Relaxed point defects in BaMg2O3 (Immm)

Each is one defect in a periodic cell, named by the atoms that it adds and removes. Nearby atoms may have rearranged, and its site needn't be the most stable one. Unless it was free, the lattice is the bulk crystal's, which may come from another functional.

One interstitial He atom (Ba9HeMg18O27), relaxed in r2SCAN with the lattice free:
55
Lattice="-5.3981 -6.2687 5.3109 -5.3981 6.269 5.3113 -5.3981 6.2687 -5.3109" pbc="T T T"
Mg -7.226 4.159 -3.256
Mg -3.584 4.159 -3.256
Mg -7.197 8.335 -3.274
O -7.183 6.231 -3.02
O -5.405 4.159 -2.108
Mg -5.405 6.24 -1.999
O -9.014 2.065 0.003
O -5.405 2.05 0.031
O -1.795 2.066 0.003
Ba -7.188 4.159 0.025
Ba -3.621 4.159 0.025
O -9.015 6.252 0.003
O -5.405 6.268 0.032
Ba -7.2 8.352 0.011
He -10.803 10.427 1.017
Mg -5.405 -2.11 2.05
Mg -9.011 2.066 2.037
Mg -5.405 2.061 2.037
Mg -12.595 6.252 2.036
Mg -9.011 6.252 2.036
Mg -5.405 6.256 2.038
O -9.025 -0.037 2.291
O -5.405 -0.027 2.341
O -12.592 4.159 2.292
O -9.014 4.159 2.291
O -5.405 4.159 2.342
O -12.582 8.355 2.291
O -9.025 8.355 2.291
O -7.208 -2.11 3.033
O -3.602 -2.11 3.033
O -10.803 2.066 3.024
O -7.214 2.057 3.009
O -3.596 2.057 3.009
O -10.803 6.252 3.023
O -7.214 6.261 3.009
Mg -7.222 -0.032 3.281
Mg -3.588 -0.032 3.281
Mg -10.803 4.159 3.29
Mg -7.228 4.159 3.292
Mg -3.582 4.159 3.292
Mg -10.803 8.346 3.311
Mg -7.222 8.349 3.282
Ba -5.405 -6.183 5.246
Ba -5.405 1.963 5.244
Ba -5.405 -2.111 5.315
O -7.194 -0.016 5.314
Ba -9.008 2.083 5.322
O -14.265 4.159 5.294
O -10.803 4.159 5.329
O -7.341 4.159 5.294
Ba -12.598 6.235 5.321
Ba -9.008 6.235 5.321
O -10.803 2.076 7.652
O -8.994 -0.008 8.32
Mg -8.986 2.08 8.593
